Relaxed structures from a DFT study of an O vacancy near the interface of amorphous Al2O3 on amorphous InGa3Zn2O8

They can include metastable forms and reference structures, such as a clean host or a free molecule. Learned potentials proposed many of the starting structures, and made any amorphous part.

A reaction's end (Al52Ga30H2In10O157Zn20, charge +2), relaxed in r2SCAN:
271
Lattice="11 0 0 0 11 0 0 0 25.3497" pbc="T T T"
Ga 8.363 3.902 0.228
O 7.863 9.388 0.227
O 0.283 9.91 0.289
In 2.521 3.902 0.429
Zn 7.535 0.334 0.721
Zn 3.617 0.678 0.687
O 5.605 7.189 0.713
Ga 9.582 9.103 0.926
Ga 5.543 5.231 0.964
Ga 3.445 7.335 1.003
O 5.793 3.199 1.207
O 3.685 5.463 1.171
O 8.943 5.462 1.162
O 1.519 7.726 1.205
In 10.978 6.197 1.256
O 8.982 2.823 1.614
O 2.987 2.291 1.675
Zn 10.923 2.879 1.679
O 3.291 10.108 1.737
O 0.37 1 1.76
Zn 1.444 9.691 1.9
O 8.964 10.562 2.15
O 6.249 0.358 2.203
O 0.772 4.466 2.328
O 9.846 7.807 2.325
Ga 6.015 2.108 2.625
Zn 8.286 6.422 2.747
O 5.996 5.504 2.809
O 3.927 7.815 2.784
Ga 10.284 0.397 3.131
O 7.238 8.001 3.115
Zn 8.665 3.715 3.247
Ga 5.609 7.276 3.347
Ga 2.787 2.013 3.45
Ga 3.854 9.872 3.452
In 7.268 10.012 3.477
O 0.351 9.835 3.584
O 7.258 2.495 3.934
O 4.611 2.563 3.856
Zn 4.723 4.596 3.89
O 0.893 6.713 3.881
Ga 10.669 8.084 3.966
O 2.871 0.353 4.148
Ga 1.219 4.809 4.081
O 9.985 1.838 4.286
O 8.707 5.264 4.302
Zn 2.745 7.131 4.274
O 5.402 9.762 4.432
O 1.717 2.938 4.59
O 3.062 5.215 4.688
O 2.915 8.894 5.02
O 8.586 10.69 4.98
Zn 1.573 10.33 5.074
Ga 8.273 1.542 5.182
O 5.153 7.199 5.178
Ga 5.415 2.473 5.555
O 5.848 4.269 5.643
O 10.044 8.054 5.669
Zn 10.685 2.885 5.838
O 0.474 4.689 5.833
Ga 4.562 8.813 5.963
O 6.594 1.18 6.091
In 7.778 4.99 6.179
Zn 4.765 5.855 6.437
O 8.719 2.87 6.493
In 2.396 3.893 6.525
Zn 10.698 6.329 6.582
O 3.961 2.401 6.728
In 9.083 9.605 6.727
O 0.601 10.344 6.691
O 4.448 10.416 6.997
O 7.056 9.192 7.246
Ga 6.229 10.814 7.283
O 1.302 7.048 7.437
Zn 1.693 0.649 7.542
O 0.912 2.433 7.453
O 9.137 5.746 7.485
O 6.29 5.982 7.684
Ga 0.835 8.754 7.705
O 3.601 5.077 7.777
O 4.192 7.995 7.779
O 8.877 0.293 8.146
Ga 4.402 1.889 8.431
In 7.992 2.224 8.443
O 10.117 8.867 8.465
O 6.083 1.129 8.657
Zn 2.809 6.691 8.686
Ga 3.821 9.715 8.676
In 6.156 7.809 8.774
O 3.084 0.727 8.9
O 2.008 9.441 8.907
Ga 5.43 4.814 8.961
Ga 0.308 2.672 9.209
O 7.1 3.969 9.166
Zn 8.737 5.128 9.243
O 9.601 3.21 9.563
O 4.483 3.26 9.642
O 5.394 9.631 9.675
O 1.529 3.931 9.815
Ga 9.522 7.923 9.902
Ga 9.521 10.957 9.867
O 0.143 0.937 9.995
O 4.874 6.251 10.026
O 7.777 7.408 9.991
Zn 1.766 10.935 10.257
O 10.031 6.232 10.367
Zn 6.22 0.197 10.46
O 2.082 6.863 10.618
O 8.11 0.968 10.666
Ga 3.034 3.333 10.731
O 9.823 9.478 11.019
In 0.683 5.36 11.173
O 2.866 9.801 11.315
O 2.415 1.79 11.54
In 9.044 2.638 11.65
Zn 7.786 6.444 11.722
Ga 4.41 6.364 11.8
Ga 2.139 8.253 11.854
O 5.201 0.949 11.974
O 3.515 4.601 12.032
O 10.966 3.457 12.13
O 8.239 4.617 12.138
Zn 3.481 0.225 12.438
O 6.034 7.046 12.42
Ga 0.915 1.591 12.685
H 5.886 3.97 12.861
Ga 9.878 9.122 12.872
O 10.119 1.148 13.002
O 3.435 7.464 12.962
O 8.448 7.954 13.003
O 0.599 8.288 12.989
Ga 6.337 1.181 13.326
O 0.712 5.614 13.291
O 7.652 2.427 13.436
O 1.796 0.092 13.486
H 5.582 4.288 13.465
Zn 3.206 3.764 13.647
Ga 6.725 8.373 13.553
Al 8.053 4.167 13.809
Al 0.207 4.056 13.9
O 6.672 10.306 13.875
O 1.486 2.78 14.006
Al 0.716 7.048 14.281
O 9.784 9.958 14.523
O 9.602 3.931 14.623
O 7.506 5.592 14.737
Ga 9.696 0.805 14.795
Al 3.738 7.521 14.777
O 4.213 5.731 14.974
O 5.593 1.426 15.097
O 5.811 7.689 15.069
O 3.421 9.336 15.06
Al 2.04 10.501 15.111
O 2.104 6.862 15.294
O 10.348 7.253 15.345
O 3.335 3.446 15.538
Al 6.557 10.962 15.548
Al 5.873 5.833 15.581
O 0.903 4.316 15.791
Al 8.756 6.531 15.751
Al 1.567 2.525 15.87
Al 2.61 5.212 15.882
O 8.196 0.463 15.97
O 2.401 0.969 16.029
O 10.699 1.92 15.966
Al 10.041 8.948 16.046
O 8.302 8.248 16.113
O 0.76 9.673 16.06
Al 4.861 2.719 16.151
O 5.926 4.128 16.336
Al 9.893 3.585 16.435
O 5.789 9.807 16.549
Al 4.116 9.364 16.716
Al 6.633 8.219 16.775
O 9.066 5.198 16.895
O 8.205 2.903 16.997
O 4.143 7.656 17.012
O 6.763 6.372 17.126
Al 7.395 4.458 17.337
Al 8.11 1.271 17.576
O 2.693 5.326 17.622
O 4.453 1.978 17.653
O 3.007 10.22 17.652
O 1.699 2.613 17.777
Al 1.271 9.654 17.789
Al 2.826 1.044 17.927
O 10.296 9.137 18.08
O 10.464 3.5 18.204
Al 2.983 7.004 18.177
O 1.519 7.983 18.242
O 6.655 0.61 18.296
Al 1.34 4.369 18.406
O 9.518 0.853 18.522
O 6.949 8.525 18.49
O 1.039 0.251 18.577
Al 0.077 1.834 18.552
O 0.244 5.752 18.573
Al 9.587 5.085 18.973
Al 7.369 6.834 18.968
Al 10.883 7.45 18.97
O 7.623 4.821 19.059
O 9.12 6.889 19.069
Al 5.268 1.571 19.219
Al 6.487 10.043 19.439
Al 9.59 10.264 19.354
O 4.815 9.363 19.635
O 3.536 0.961 19.662
O 3.573 6.811 19.799
O 6.105 2.919 20.127
O 2.003 4.276 20.107
O 6.063 6.444 20.099
O 8.098 10.112 20.22
O 0.613 1.929 20.255
Al 1.11 0.177 20.493
O 5.849 0.47 20.607
Al 6.239 4.705 20.552
Al 5.015 7.849 20.643
O 2.216 9.764 20.582
O 9.903 4.722 20.683
O 0.309 7.505 20.685
Al 3.894 10.483 20.679
O 10.575 10.331 20.773
Al 3.062 5.522 20.868
Al 1.422 3.053 21.282
O 4.484 4.597 21.393
Al 6.697 1.815 21.501
O 6.382 8.643 21.54
Al 0.161 5.844 21.574
Al 1.841 8.177 21.553
O 3.705 8.237 21.89
Al 7.74 9.607 21.896
O 8.372 2.364 21.973
O 7.294 4.894 22.035
O 1.918 6.279 21.965
Al 8.979 4.229 22.155
O 1.123 0.427 22.281
O 2.796 2.46 22.27
O 0.52 4.012 22.414
O 4.034 10.955 22.477
Al 10.741 10.199 22.606
Al 4.239 3.399 22.678
O 9.214 9.075 22.725
O 7.216 0.134 22.841
O 5.73 2.465 22.847
O 9.874 6.045 22.781
O 0.928 8.852 23.047
Al 2.597 0.833 23.06
O 5.094 6.405 23.39
Al 8.565 1.401 23.48
Al 6.666 5.779 23.45
Al 4.295 7.92 23.496
Al 5.487 10.82 23.529
Al 9.334 7.488 23.56
O 10.056 0.497 23.881
O 9.336 3.761 23.948
O 7.662 7.13 24.043
Al 0.099 3.985 24.09
O 5.48 9.151 24.126
O 4.121 3.5 24.435
O 2.968 8.022 24.648
O 2.176 0.552 24.71
Al 5.774 2.609 24.776
O 6.7 4.59 24.828
Al 1.139 8.398 24.793
O 5.195 0.872 24.912
O 7.596 1.932 24.878
O 0.975 5.187 25.015
O 10.349 7.716 24.999
O 0.586 2.609 25.087
Al 6.657 8.207 25.073
Al 0.467 0.763 25.239

A reaction's end (Al52Ga30H2In10O157Zn20, charge +2), relaxed in r2SCAN:
271
Lattice="11 0 0 0 11 0 0 0 25.3497" pbc="T T T"
Ga 8.372 3.885 0.221
O 7.873 9.386 0.23
O 0.294 9.913 0.289
In 2.523 3.893 0.42
Zn 7.537 0.329 0.703
Zn 3.625 0.68 0.668
O 5.638 7.183 0.749
Ga 5.55 5.212 0.939
Ga 9.592 9.098 0.922
Ga 3.439 7.322 0.979
O 5.802 3.178 1.197
O 8.958 5.443 1.159
O 3.694 5.457 1.155
In 10.984 6.191 1.242
O 1.523 7.721 1.196
O 8.967 2.808 1.628
O 0.381 1.01 1.749
O 2.998 2.288 1.672
Zn 10.909 2.886 1.668
O 3.287 10.121 1.727
Zn 1.448 9.674 1.901
O 6.258 0.336 2.183
O 8.976 10.551 2.163
O 0.781 4.461 2.317
O 9.854 7.798 2.318
Ga 5.998 2.078 2.61
Zn 8.306 6.41 2.738
O 3.927 7.813 2.748
O 6.008 5.463 2.782
Ga 10.312 0.389 3.111
O 7.252 7.984 3.106
Zn 8.616 3.696 3.248
Ga 5.617 7.248 3.253
Ga 2.776 1.995 3.442
Ga 3.842 9.882 3.439
In 7.277 9.993 3.461
O 0.354 9.822 3.59
O 4.605 2.531 3.85
Zn 4.719 4.577 3.862
O 0.884 6.703 3.88
O 7.227 2.44 3.957
Ga 10.661 8.075 3.969
O 2.835 0.34 4.149
Ga 1.217 4.802 4.072
Zn 2.747 7.117 4.216
O 9.988 1.787 4.298
O 8.698 5.242 4.297
O 5.401 9.79 4.408
O 1.705 2.925 4.58
O 3.063 5.203 4.667
O 2.909 8.88 4.971
O 8.522 10.659 5.041
O 5.175 7.176 5.099
Zn 1.565 10.307 5.107
Ga 8.283 1.514 5.187
Ga 5.44 2.469 5.537
O 5.841 4.267 5.603
O 10.006 8.021 5.662
Zn 10.684 2.878 5.83
O 0.476 4.675 5.824
Ga 4.574 8.776 5.884
O 6.632 1.241 6.227
In 7.751 4.998 6.165
Zn 4.723 5.862 6.381
O 8.745 2.853 6.476
In 2.389 3.848 6.506
Zn 10.677 6.301 6.564
O 3.98 2.397 6.704
O 0.523 10.281 6.695
In 9.05 9.569 6.76
O 4.422 10.374 6.931
O 7.022 9.176 7.261
Ga 6.18 10.79 7.288
O 0.886 2.433 7.482
O 9.126 5.708 7.482
O 1.265 6.999 7.472
Zn 1.523 0.601 7.631
O 6.262 5.949 7.628
O 4.132 7.917 7.645
O 3.603 5.036 7.745
Ga 0.769 8.694 7.739
O 8.775 0.265 8.331
Ga 4.331 1.894 8.419
In 7.926 2.202 8.363
O 10.05 8.784 8.462
Ga 3.702 9.607 8.52
O 5.995 1.053 8.72
Zn 2.793 6.626 8.685
In 6.124 7.737 8.723
O 3.05 0.679 8.845
Ga 5.364 4.775 8.905
O 1.927 9.432 8.926
O 7.051 3.932 9.077
Zn 8.709 5.08 9.223
Ga 0.308 2.693 9.254
O 9.55 3.142 9.57
O 5.205 9.44 9.594
O 4.432 3.241 9.655
O 1.55 3.937 9.855
O 4.83 6.249 9.947
Ga 9.459 7.883 9.924
O 0.139 0.919 9.98
O 7.723 7.345 9.986
Ga 9.492 10.969 10.012
Zn 1.827 10.994 10.315
Zn 5.628 0.054 10.369
O 9.96 6.184 10.429
O 2.075 6.895 10.617
Ga 3.044 3.358 10.853
O 9.797 9.433 11.042
O 8.104 0.874 11.051
In 0.699 5.402 11.205
O 2.923 9.841 11.343
O 2.457 1.741 11.528
In 9.171 2.694 11.691
Zn 7.847 6.312 11.713
Ga 4.446 6.365 11.747
Ga 2.195 8.284 11.86
O 5.302 0.833 12.028
O 0.033 3.511 12.1
O 3.58 4.658 12.076
O 8.116 4.456 12.186
O 6.094 6.957 12.386
Zn 3.555 0.224 12.558
Ga 7.035 0.757 12.614
Ga 1.016 1.587 12.754
O 3.518 7.496 12.934
Ga 9.924 9.077 12.895
O 10.202 1.155 12.975
O 8.535 7.845 12.997
O 0.658 8.308 13.001
O 0.617 5.649 13.308
O 1.86 0.07 13.516
Ga 6.811 8.246 13.526
O 7.723 2.162 13.611
H 5.862 3.756 13.787
Zn 4.288 4.101 13.763
O 6.831 10.229 13.752
Al 7.909 4.03 13.874
Al 0.215 4.054 13.905
O 1.417 2.766 14.057
Al 0.727 7.062 14.294
O 9.815 9.985 14.499
H 6.249 2.057 14.629
O 9.568 3.871 14.594
Ga 9.708 0.861 14.775
O 7.529 5.563 14.781
Al 3.775 7.541 14.757
O 4.271 5.757 14.977
O 5.856 7.697 15.046
O 3.453 9.349 15.051
Al 2.072 10.511 15.145
O 2.149 6.852 15.248
O 5.686 1.547 15.263
O 10.384 7.276 15.381
Al 6.627 10.976 15.384
O 3.348 3.495 15.526
Al 5.923 5.853 15.627
Al 1.606 2.538 15.834
O 0.867 4.33 15.817
Al 2.585 5.184 15.835
Al 8.786 6.532 15.762
O 8.223 0.431 15.961
O 2.45 0.983 16.044
O 10.702 1.896 16.02
Al 10.062 8.981 16.04
O 8.334 8.275 16.072
O 0.785 9.684 16.066
Al 4.804 2.826 16.288
Al 9.922 3.586 16.415
O 5.828 9.867 16.433
O 5.892 4.202 16.499
Al 6.679 8.281 16.738
Al 4.164 9.396 16.698
O 9.093 5.196 16.903
O 8.2 2.898 16.966
O 4.189 7.682 16.99
O 6.828 6.44 17.131
Al 7.434 4.454 17.367
Al 8.101 1.261 17.553
O 2.701 5.341 17.581
O 4.42 2.007 17.732
O 3.041 10.221 17.652
O 1.705 2.623 17.764
Al 1.297 9.653 17.793
Al 2.818 1.049 17.949
Al 3.016 7.008 18.142
O 10.32 9.148 18.082
O 10.46 3.506 18.204
O 1.545 7.98 18.226
O 6.649 0.633 18.317
Al 1.352 4.374 18.377
O 9.508 0.849 18.518
Al 0.073 1.838 18.514
O 6.968 8.592 18.454
O 1.059 0.257 18.563
O 0.264 5.758 18.581
Al 7.39 6.886 18.934
Al 9.606 5.094 18.965
O 9.138 6.908 19.047
Al 10.903 7.458 18.955
O 7.649 4.83 19.073
Al 5.262 1.582 19.261
Al 6.505 10.096 19.424
Al 9.59 10.266 19.353
O 3.527 0.944 19.7
O 4.852 9.38 19.656
O 3.603 6.817 19.772
O 6.109 2.945 20.134
O 2.029 4.277 20.082
O 6.098 6.477 20.077
O 0.62 1.935 20.231
O 8.101 10.097 20.233
Al 1.122 0.189 20.477
Al 6.272 4.735 20.533
O 5.876 0.495 20.633
Al 5.04 7.858 20.642
O 2.211 9.752 20.57
O 9.912 4.737 20.68
O 0.311 7.518 20.677
Al 3.884 10.461 20.694
Al 3.078 5.53 20.837
O 10.584 10.346 20.766
Al 1.435 3.058 21.256
O 4.506 4.631 21.393
Al 6.711 1.852 21.499
Al 1.844 8.175 21.541
Al 0.171 5.852 21.555
O 6.383 8.619 21.604
O 1.93 6.282 21.937
O 3.715 8.236 21.879
Al 7.744 9.597 21.906
O 8.386 2.369 21.978
O 7.31 4.909 22.032
Al 8.995 4.24 22.152
O 1.143 0.433 22.266
O 2.814 2.475 22.255
O 0.534 4.009 22.399
O 4.041 10.946 22.482
Al 10.756 10.203 22.592
Al 4.252 3.423 22.67
O 9.23 9.075 22.722
O 5.742 2.485 22.848
O 9.898 6.05 22.779
O 7.236 0.119 22.865
Al 2.612 0.85 23.047
O 0.94 8.855 23.04
O 5.105 6.409 23.436
Al 8.573 1.383 23.471
Al 6.679 5.782 23.45
Al 4.308 7.927 23.487
Al 5.501 10.809 23.526
Al 9.346 7.49 23.554
O 10.074 0.497 23.874
O 9.349 3.779 23.947
Al 0.113 3.995 24.075
O 7.679 7.127 24.051
O 5.479 9.151 24.153
O 4.128 3.502 24.43
O 2.973 8.022 24.636
O 2.184 0.569 24.696
Al 5.784 2.607 24.763
O 6.709 4.582 24.822
Al 1.145 8.401 24.784
O 5.21 0.871 24.903
O 7.615 1.935 24.871
O 0.993 5.192 25.002
O 10.359 7.718 24.995
O 0.586 2.619 25.084
Al 6.667 8.2 25.079
Al 0.477 0.768 25.227

A reaction's end (Al52Ga30H2In10O157Zn20, charge +2), relaxed in r2SCAN:
271
Lattice="11 0 0 0 11 0 0 0 25.3497" pbc="T T T"
Ga 8.368 3.885 0.217
O 7.871 9.384 0.227
O 0.29 9.906 0.286
In 2.526 3.894 0.417
Zn 7.53 0.324 0.707
Zn 3.623 0.679 0.672
O 5.633 7.186 0.75
Ga 5.552 5.222 0.942
Ga 9.588 9.097 0.92
Ga 3.436 7.322 0.991
O 5.801 3.186 1.196
O 8.946 5.442 1.167
O 3.694 5.456 1.163
In 10.976 6.188 1.244
O 1.517 7.716 1.199
O 8.979 2.809 1.616
O 0.382 1.002 1.741
O 2.992 2.289 1.673
Zn 10.92 2.879 1.667
O 3.288 10.126 1.742
Zn 1.45 9.671 1.895
O 6.258 0.341 2.197
O 8.969 10.547 2.163
O 0.772 4.462 2.325
O 9.849 7.797 2.319
Ga 6.009 2.089 2.607
Zn 8.294 6.426 2.736
O 6.004 5.478 2.791
O 3.919 7.817 2.763
Ga 10.311 0.383 3.102
O 7.241 7.992 3.124
Zn 8.631 3.728 3.222
Ga 5.607 7.259 3.283
Ga 2.778 2 3.444
Ga 3.844 9.886 3.455
In 7.273 10 3.48
O 0.354 9.819 3.582
O 4.61 2.544 3.844
O 7.248 2.475 3.932
Zn 4.712 4.583 3.854
O 0.89 6.707 3.888
Ga 10.659 8.073 3.968
Ga 1.218 4.807 4.077
O 2.841 0.349 4.162
Zn 2.748 7.125 4.246
O 10.002 1.791 4.279
O 8.71 5.261 4.292
O 5.396 9.791 4.434
O 1.708 2.928 4.586
O 3.064 5.203 4.674
O 2.902 8.891 4.999
O 8.547 10.67 5.035
O 5.148 7.195 5.127
Zn 1.551 10.317 5.095
Ga 8.292 1.529 5.154
Ga 5.438 2.481 5.531
O 5.856 4.276 5.609
O 10.01 8.024 5.662
Zn 10.713 2.864 5.809
O 0.484 4.676 5.834
Ga 4.553 8.795 5.927
O 6.63 1.229 6.152
In 7.772 5.01 6.159
Zn 4.747 5.852 6.385
O 8.759 2.855 6.456
In 2.395 3.862 6.517
Zn 10.693 6.313 6.571
O 3.982 2.404 6.7
O 0.525 10.298 6.692
In 9.083 9.588 6.762
O 4.436 10.4 6.968
Ga 6.209 10.801 7.248
O 7.052 9.19 7.256
O 1.296 7.019 7.448
O 0.892 2.408 7.474
O 9.149 5.692 7.487
Zn 1.59 0.59 7.607
O 6.276 5.978 7.638
O 3.612 5.058 7.749
O 4.154 7.966 7.718
Ga 0.803 8.712 7.73
In 7.962 2.234 8.339
O 8.794 0.279 8.356
Ga 4.376 1.881 8.403
O 10.082 8.78 8.454
Ga 3.763 9.672 8.612
O 6.061 1.097 8.658
Zn 2.815 6.658 8.681
In 6.138 7.772 8.745
O 3.071 0.71 8.87
Ga 5.392 4.798 8.908
O 1.955 9.477 8.904
O 7.073 3.952 9.082
Ga 0.297 2.663 9.234
Zn 8.699 5.117 9.24
O 9.553 3.135 9.586
O 4.468 3.248 9.616
O 5.308 9.523 9.633
O 1.53 3.924 9.824
Ga 9.487 7.889 9.916
O 0.124 0.929 10.041
O 4.848 6.239 9.985
O 7.752 7.337 9.972
Ga 9.47 10.978 10.052
Zn 1.815 10.99 10.316
Zn 5.997 0.115 10.358
O 9.983 6.192 10.426
O 2.069 6.894 10.595
Ga 3.049 3.335 10.749
O 9.808 9.429 11.045
O 8.015 0.817 11.087
In 0.708 5.391 11.184
O 2.919 9.824 11.326
O 2.47 1.76 11.518
In 9.17 2.669 11.686
Zn 7.841 6.352 11.722
Ga 4.46 6.34 11.786
Ga 2.193 8.269 11.851
O 5.305 0.892 11.962
O 3.598 4.589 12.036
O 0.029 3.526 12.136
O 8.142 4.497 12.165
O 6.092 6.984 12.392
Zn 3.61 0.207 12.51
Ga 1.036 1.579 12.734
Ga 6.927 0.87 12.769
O 3.49 7.458 12.939
Ga 9.919 9.069 12.899
O 10.246 1.145 12.961
O 8.518 7.856 13.005
O 0.659 8.305 12.998
H 5.627 3.854 13.187
O 0.78 5.647 13.299
O 1.909 0.096 13.503
O 7.869 2.254 13.55
Ga 6.794 8.297 13.534
H 5.703 3.258 13.644
Zn 3.363 3.821 13.713
O 6.796 10.248 13.766
Al 0.278 4.09 13.915
Al 8.063 4.068 13.855
O 1.569 2.822 13.999
Al 0.768 7.069 14.299
O 9.805 9.983 14.496
O 9.653 3.975 14.608
Ga 9.665 0.858 14.747
O 7.51 5.53 14.739
Al 3.783 7.522 14.765
O 4.233 5.716 14.951
O 5.832 7.669 15.031
O 3.454 9.336 15.041
O 5.552 1.475 15.124
Al 2.08 10.505 15.131
O 2.153 6.88 15.31
O 10.38 7.26 15.335
Al 6.516 0.059 15.387
O 3.343 3.467 15.602
Al 5.888 5.807 15.587
Al 8.783 6.514 15.722
O 0.924 4.336 15.793
O 8.182 0.452 15.919
O 10.712 1.941 15.921
Al 1.604 2.544 15.87
Al 2.634 5.22 15.901
O 2.403 0.977 16.048
Al 10.055 8.964 16.025
O 0.785 9.668 16.045
O 8.327 8.238 16.056
Al 4.875 2.695 16.183
Al 9.918 3.591 16.424
O 5.916 4.139 16.39
O 5.835 9.845 16.432
Al 6.665 8.257 16.716
Al 4.169 9.396 16.687
O 9.085 5.201 16.889
O 8.224 2.901 16.955
O 4.189 7.683 17.005
O 6.792 6.399 17.104
Al 7.413 4.449 17.33
Al 8.101 1.256 17.518
O 2.709 5.352 17.636
O 3.04 10.222 17.639
O 4.429 2.012 17.708
O 1.694 2.623 17.781
Al 1.295 9.657 17.774
Al 2.832 1.052 17.938
O 10.307 9.141 18.061
O 10.461 3.502 18.199
Al 3.019 7.033 18.169
O 1.538 7.989 18.237
O 6.657 0.632 18.3
Al 1.353 4.379 18.404
O 6.962 8.568 18.435
O 9.514 0.844 18.485
Al 0.075 1.837 18.543
O 1.055 0.252 18.566
O 0.25 5.755 18.569
Al 7.375 6.865 18.915
O 7.636 4.821 19.047
Al 9.59 5.093 18.96
O 9.125 6.901 19.049
Al 10.893 7.456 18.953
Al 5.265 1.588 19.236
Al 9.588 10.263 19.336
Al 6.504 10.087 19.389
O 3.529 0.95 19.688
O 4.858 9.371 19.656
O 3.593 6.828 19.798
O 6.108 2.941 20.132
O 2.016 4.279 20.103
O 6.089 6.467 20.07
O 0.615 1.927 20.248
O 8.095 10.087 20.213
Al 1.126 0.175 20.476
Al 6.266 4.728 20.528
O 5.869 0.489 20.613
O 2.225 9.753 20.575
O 9.907 4.731 20.673
O 0.314 7.511 20.672
Al 5.041 7.855 20.652
Al 3.902 10.473 20.685
O 10.581 10.339 20.754
Al 3.074 5.532 20.855
Al 1.43 3.052 21.271
O 4.5 4.624 21.396
Al 6.705 1.841 21.492
Al 1.85 8.173 21.541
Al 0.166 5.85 21.554
O 6.386 8.599 21.615
O 3.716 8.233 21.892
Al 7.74 9.592 21.89
O 8.38 2.365 21.976
O 7.305 4.905 22.026
O 1.923 6.28 21.952
Al 8.991 4.237 22.149
O 1.138 0.421 22.267
O 2.807 2.467 22.262
O 0.523 4.008 22.402
O 4.046 10.949 22.48
Al 10.75 10.195 22.585
Al 4.249 3.412 22.669
O 9.225 9.072 22.713
O 5.739 2.474 22.846
O 9.887 6.049 22.772
O 7.23 0.116 22.852
Al 2.609 0.837 23.047
O 0.935 8.848 23.038
Al 6.676 5.781 23.445
O 5.1 6.403 23.443
Al 8.566 1.376 23.467
Al 9.34 7.489 23.55
Al 4.305 7.923 23.496
Al 5.5 10.808 23.529
O 10.069 0.491 23.87
O 9.345 3.779 23.946
Al 0.107 3.989 24.078
O 7.675 7.123 24.052
O 5.475 9.151 24.157
O 4.127 3.498 24.429
O 2.97 8.021 24.645
O 2.184 0.557 24.697
Al 5.783 2.606 24.762
O 6.708 4.581 24.819
Al 1.14 8.394 24.782
O 5.21 0.869 24.909
O 7.611 1.928 24.87
O 0.986 5.186 25.008
O 10.353 7.712 24.993
O 0.588 2.611 25.079
Al 6.664 8.199 25.077
Al 0.475 0.761 25.221
